Relaxed surfaces of Zn2SnO4 (P4322)

Miller indices refer to the conventional cell with roughly a = 6.1 Å, c = 8.6 Å. A slab's termination, or an adsorbate's site, needn't be the most stable one. Unless it was free, the lattice is the bulk crystal's, which may come from another functional.

A (100) slab (32 O, 8 Sn and 16 Zn atoms), relaxed in r2SCAN:
56
Lattice="6.1334 0 0 0 8.6155 0 0 0 26.5467" pbc="T T F"
O 4.674 2.167 7.126
O 1.458 2.297 7.125
Zn 0.061 1.001 7.437
Zn 6.073 3.462 7.441
Sn 3.066 2.231 8.416
O 2.982 0.165 8.711
O 3.149 4.298 8.71
O 5.993 4.832 8.658
O 0.138 8.248 8.656
Zn 1.605 5.244 9.213
Zn 4.527 7.833 9.211
O 1.625 2.132 10.001
O 4.507 2.331 10.002
Sn 1.476 0.115 10.153
Sn 4.654 4.348 10.154
O 4.517 6.419 10.468
O 1.613 6.66 10.468
O 0.05 0.039 11.629
Zn 4.571 1.217 11.637
Zn 1.559 3.246 11.636
O 6.081 4.424 11.63
O 3.175 4.47 11.697
O 2.955 8.609 11.697
Zn 0 6.539 11.894
Sn 3.066 6.539 11.963
Zn 1.306 0.077 13.273
O 1.529 2.148 13.275
O 4.605 2.316 13.275
Zn 4.827 4.385 13.274
O 4.604 6.455 13.272
O 1.528 6.623 13.272
Sn 3.067 2.232 14.584
Zn 0 2.231 14.653
O 3.178 4.301 14.849
O 0.052 0.117 14.917
O 2.958 0.162 14.85
O 6.083 4.346 14.917
Zn 1.562 5.524 14.91
Zn 4.574 7.554 14.911
O 1.616 2.111 16.079
O 4.52 2.352 16.078
Sn 1.479 0.041 16.393
Sn 4.658 4.422 16.394
O 4.509 6.44 16.545
O 1.627 6.638 16.545
Zn 4.529 0.937 17.334
Zn 1.606 3.525 17.336
O 3.151 4.472 17.836
O 2.984 8.606 17.837
O 0.141 0.524 17.889
O 5.995 3.94 17.891
Sn 3.067 6.539 18.131
Zn 6.072 5.309 19.11
Zn 0.061 7.77 19.105
O 1.459 6.475 19.42
O 4.675 6.604 19.422

A (100) slab (32 O, 8 Sn and 16 Zn atoms), relaxed in r2SCAN:
56
Lattice="6.1334 0 0 0 8.6155 0 0 0 26.6728" pbc="T T F"
O 1.735 6.684 7.12
O 1.691 1.794 7.31
Zn 1.621 8.457 7.274
Zn 1.555 5.433 8.44
Zn 0.161 2.214 8.631
O 0.087 4.153 8.746
O 0.095 0.162 8.804
Sn 2.974 2.228 8.769
O 3.203 4.2 8.766
O 3.058 0.155 8.936
Zn 4.668 7.805 9.173
O 4.617 2.232 10.028
Sn 4.778 4.337 10.118
O 1.592 2.05 10.261
Sn 1.468 8.594 10.334
O 4.586 6.366 10.399
O 1.582 6.554 10.438
O 6.061 4.35 11.732
O 3.258 4.369 11.704
Zn 4.592 1.078 11.773
Zn 1.573 3.281 11.841
O 0.058 8.547 11.793
O 2.97 8.502 11.804
Sn 3.066 6.412 11.898
Zn 0.024 6.421 11.973
Zn 4.744 4.264 13.272
O 4.572 6.391 13.258
O 1.578 6.489 13.296
O 1.561 2.083 13.415
O 4.555 2.182 13.377
Zn 1.39 8.571 13.401
Zn 6.109 2.113 14.7
Sn 3.067 2.104 14.775
Zn 4.561 7.589 14.831
O 0.072 0.042 14.941
O 3.164 4.195 14.869
O 6.076 4.239 14.88
Zn 1.542 5.386 14.9
O 2.875 0.061 14.969
O 4.551 2.246 16.235
O 1.548 2.058 16.274
Sn 4.665 4.286 16.339
O 4.541 6.357 16.412
Sn 1.356 0.029 16.555
O 1.516 6.539 16.644
Zn 1.466 3.497 17.499
O 3.075 4.462 17.736
O 6.039 4.47 17.869
Sn 3.159 6.536 17.904
O 2.93 8.508 17.907
O 6.046 8.461 17.927
Zn 5.973 6.522 18.041
Zn 4.579 1.125 18.233
Zn 4.513 4.15 19.399
O 4.442 6.101 19.363
O 4.399 2.376 19.553

A (001) slab (64 O, 16 Sn and 32 Zn atoms), relaxed in r2SCAN:
112
Lattice="8.6739 0 0 0 8.6739 0 0 0 31.511" pbc="T T F"
O 0.887 1.354 7.621
Zn 2.199 0.197 7.845
O 5.548 0.902 8.072
O 1.304 5.275 8.103
Zn 7.577 1.046 8.196
O 3.14 3.198 8.167
O 5.201 5.665 8.241
O 7.571 7.69 8.173
O 7.793 3.11 8.321
Sn 1.148 3.29 8.271
Zn 3.312 5.205 8.282
O 3.385 7.618 8.303
Sn 5.584 7.602 8.333
Zn 0.05 6.432 9.121
Zn 4.422 2.111 9.159
O 0.98 3.098 10.331
Sn 7.504 3.198 10.325
Zn 5.32 5.301 10.283
O 1.163 7.682 10.312
O 3.15 0.953 10.437
O 7.615 1.156 10.355
O 5.475 3.274 10.387
O 7.546 5.302 10.411
O 3.266 5.492 10.383
Sn 3.191 7.504 10.418
O 5.281 7.55 10.369
Zn 0.898 0.999 10.57
Zn 6.487 0.012 11.482
Zn 2.133 4.314 11.463
O 7.525 3.392 12.411
O 5.498 5.406 12.445
Sn 3.199 1.163 12.523
Zn 5.318 3.376 12.501
Sn 7.526 5.499 12.484
O 3.163 7.724 12.471
O 1.162 1.049 12.56
O 5.294 1.16 12.614
O 3.282 3.185 12.592
O 0.963 5.502 12.601
O 7.643 7.528 12.577
Zn 1 7.679 12.563
Zn 8.645 2.227 13.616
Zn 4.352 6.521 13.599
O 3.388 1.151 14.598
O 5.408 3.19 14.621
O 7.718 5.484 14.57
O 7.517 1.062 14.733
Sn 5.489 1.161 14.683
Zn 3.372 3.367 14.682
O 3.18 5.401 14.728
Sn 1.146 5.486 14.681
O 1.06 7.514 14.654
Zn 7.693 7.689 14.681
O 1.144 3.386 14.761
O 5.487 7.722 14.758
Zn 6.548 4.34 15.748
Zn 2.211 8.671 15.763
O 5.481 0.951 16.75
Zn 7.709 0.97 16.829
Sn 1.152 3.176 16.828
O 3.18 3.275 16.777
O 1.15 5.289 16.753
Zn 3.356 5.322 16.83
Sn 5.483 7.525 16.83
O 7.517 7.609 16.783
O 1.071 1.147 16.89
O 7.725 3.186 16.913
O 5.397 5.497 16.857
O 3.381 7.527 16.941
Zn 4.308 2.11 17.895
Zn 0.015 6.49 17.912
O 7.619 1.152 18.919
O 0.957 3.177 18.897
Zn 5.337 5.332 18.948
O 3.306 5.483 18.934
O 5.3 7.509 18.91
Zn 0.981 0.96 19.01
Sn 7.536 3.174 18.988
O 5.499 3.288 18.95
O 7.5 5.286 19.04
Sn 3.189 7.512 19.026
O 3.188 0.945 19.1
O 1.161 7.605 19.066
Zn 6.47 0.023 20.048
Zn 2.15 4.325 20.029
Zn 5.235 3.338 20.941
O 1.138 1.063 21.124
O 7.487 3.384 21.074
O 0.944 5.461 21.142
Sn 7.528 5.507 21.093
O 7.603 7.519 21.128
O 3.209 7.709 21.1
Sn 3.167 1.139 21.186
O 5.317 1.239 21.18
O 3.278 3.181 21.156
O 5.5 5.329 21.199
Zn 0.983 7.71 21.228
Zn 0.085 2.226 22.352
Zn 4.387 6.579 22.39
Sn 5.485 1.047 23.24
O 3.456 1.227 23.19
Sn 1.247 5.409 23.178
O 7.722 5.393 23.208
Zn 7.649 7.805 23.229
O 7.477 1.139 23.344
Zn 3.24 3.291 23.315
O 3.234 5.32 23.338
O 0.864 7.346 23.27
O 1.211 3.435 23.439
O 5.641 7.736 23.408
Zn 6.536 4.14 23.666
O 5.223 2.982 23.89

A (110) slab (48 O, 12 Sn and 24 Zn atoms), relaxed in r2SCAN:
84
Lattice="8.6155 0 0 0 8.6739 0 0 0 27.2908" pbc="T T F"
O 6.215 7.889 7.687
Zn 7.496 6.67 7.86
O 8.443 1.143 8.104
O 2.245 7.439 8.122
O 6.588 3.206 8.153
Zn 8.605 3.189 8.197
Zn 2.279 5.429 8.212
O 4.323 5.597 8.154
O 1.932 3.506 8.267
O 0.025 5.385 8.286
O 4.458 0.928 8.377
Sn 6.47 1.232 8.369
Sn 4.218 7.576 8.363
Zn 1.087 0.032 9.134
Zn 5.394 4.353 9.216
Sn 2.178 3.196 10.234
O 8.485 7.506 10.323
O 6.427 1.041 10.385
O 2.196 1.164 10.363
O 0.09 3.384 10.398
O 2.076 5.326 10.399
Sn 0.023 5.459 10.372
O 4.445 7.609 10.381
Zn 4.291 1.012 10.476
O 4.24 3.22 10.477
O 6.561 5.505 10.516
Zn 6.439 7.745 10.688
Zn 7.56 2.201 11.513
Zn 3.256 6.487 11.506
Zn 2.138 1.012 12.413
O 2.25 3.174 12.386
Zn 0.027 7.7 12.437
O 4.265 1.164 12.528
O 8.536 5.504 12.463
Sn 4.31 3.198 12.597
O 6.38 3.378 12.63
O 4.414 5.298 12.625
Sn 6.471 5.47 12.649
O 6.544 7.51 12.643
O 2.1 7.646 12.606
O 0.052 1.047 12.653
Zn 1.084 4.289 13.582
Zn 5.392 0.048 13.709
O 4.359 3.29 14.638
O 2.236 5.501 14.648
Sn 2.163 7.54 14.642
O 2.072 0.959 14.661
Sn 0.002 1.139 14.694
O 6.408 5.365 14.685
O 0.106 7.712 14.665
O 8.573 3.172 14.763
O 4.228 7.507 14.828
O 6.558 1.163 14.905
Zn 6.446 3.325 14.878
Zn 4.334 5.311 14.853
Zn 3.252 2.136 15.777
Zn 7.564 6.524 15.785
Zn 2.131 5.265 16.603
O 8.547 1.117 16.814
Zn 8.599 3.325 16.815
O 2.253 7.506 16.775
O 4.398 0.953 16.893
O 6.504 3.173 16.928
O 2.119 3.296 16.905
O 0.138 5.402 16.91
Sn 4.331 7.552 16.919
O 6.384 7.685 16.892
O 4.177 5.505 16.968
Sn 6.486 1.141 17.057
Zn 1.086 8.658 18.075
Zn 5.395 4.305 18.157
Sn 2.163 3.105 18.922
O 0.151 3.409 18.914
Sn 8.525 5.435 18.928
O 6.24 0.831 19.024
O 4.333 7.626 19.004
O 2.281 1.131 19.138
Zn 4.297 1.148 19.094
O 0.015 7.414 19.137
Zn 6.587 7.582 19.078
O 4.135 3.194 19.187
O 6.552 5.571 19.169
Zn 3.188 6.34 19.431
O 1.907 5.121 19.604

A (103) slab (64 O, 16 Sn and 32 Zn atoms), relaxed in r2SCAN with the first 44 atoms held:
112
Lattice="6.1334 0 0 0 20.3172 0 0 0 24.6482" pbc="T T F"
Zn 0 14.427 10.387
Sn 3.067 14.376 10.411
Zn 0 3.989 10.518
Sn 3.067 4.04 10.494
Zn 1.379 9.208 10.453
Sn 4.698 19.367 10.453
Zn 1.556 0.874 10.787
Zn 4.577 11.074 10.768
O 4.567 2.775 11.029
O 1.579 12.987 10.967
O 1.567 2.819 11.123
O 4.555 13.059 11.122
O 6.07 18.03 11.136
O 0.063 7.811 11.164
O 2.929 7.815 11.199
O 3.204 18.055 11.161
Sn 1.435 6.431 11.753
Zn 4.754 16.589 11.753
O 0.063 5.05 12.342
O 2.929 5.047 12.307
O 3.204 15.123 12.345
O 1.567 10.042 12.382
O 6.07 15.148 12.37
O 4.555 20.119 12.384
O 4.567 10.086 12.477
O 1.579 20.192 12.539
Zn 4.577 1.787 12.738
Zn 1.556 11.988 12.718
Sn 3.067 8.822 13.012
Zn 0 8.872 12.988
Zn 1.379 3.653 13.053
Sn 4.698 13.812 13.053
Zn 0 18.752 13.119
Sn 3.067 18.802 13.095
Zn 4.577 5.52 13.369
Zn 1.556 15.636 13.388
O 1.579 7.432 13.568
O 4.567 17.538 13.629
O 4.555 7.505 13.723
O 6.07 12.476 13.737
O 1.567 17.582 13.724
O 0.063 2.257 13.765
O 2.929 2.26 13.8
O 3.204 12.501 13.762
O 5.889 15.939 6.921
O 3.125 5.679 7.086
O 0.075 5.867 7.105
O 4.586 10.753 7.235
O 4.574 0.608 7.336
O 1.559 0.879 7.254
O 1.572 10.798 7.443
Sn 4.718 4.907 7.833
Zn 0.064 20.001 7.821
Zn 1.535 2.686 7.851
Zn 6.121 9.545 7.937
Zn 4.57 12.51 7.897
Zn 0.948 14.989 7.889
Sn 2.967 19.933 7.909
Zn 1.632 6.354 8.02
Sn 3.137 9.571 7.985
Zn 4.936 16.73 8.235
O 1.48 18.639 8.298
O 5.972 3.322 8.475
O 1.614 8.314 8.478
O 4.627 8.351 8.478
O 3.227 3.256 8.593
O 0.064 13.315 8.558
O 2.95 13.354 8.588
O 4.427 18.517 8.588
Zn 4.714 1.846 8.999
Sn 1.47 11.953 9.121
O 1.582 15.62 9.711
O 3.185 0.347 9.828
O 6.04 0.426 9.834
O 0.087 10.633 9.836
O 2.941 10.591 9.8
O 4.565 5.372 9.864
O 4.583 15.638 9.911
O 1.566 5.395 9.99
Zn 1.57 17.629 9.991
Zn 4.584 7.346 10.104
Sn 1.439 0.865 14.344
Zn 4.677 11.105 14.352
O 2.943 19.848 14.932
O 3.192 9.544 14.992
O 6.017 9.603 15.011
O 4.556 14.62 15.014
O 1.525 14.607 15.118
O 0.109 19.788 15.058
O 4.595 4.454 15.151
O 1.583 4.516 15.287
Zn 1.647 6.524 15.397
Zn 4.623 16.594 15.4
Zn 4.594 0.272 15.625
Zn 6.115 3.129 15.626
Sn 3.055 3.151 15.624
Sn 4.686 8.248 15.633
Zn 1.533 10.345 15.598
Zn 0.073 13.124 15.644
Zn 1.428 18.347 15.642
Sn 3.121 13.262 15.841
O 1.524 1.918 16.13
O 4.654 12.063 16.176
O 1.585 12.047 16.279
O 2.978 17.259 16.322
O 4.559 2.039 16.361
O 3.308 6.994 16.434
O 6.114 7.003 16.383
Zn 4.743 5.705 16.548
O 0.155 16.972 16.484
Sn 1.72 15.808 16.744
O 2.765 14.394 17.541
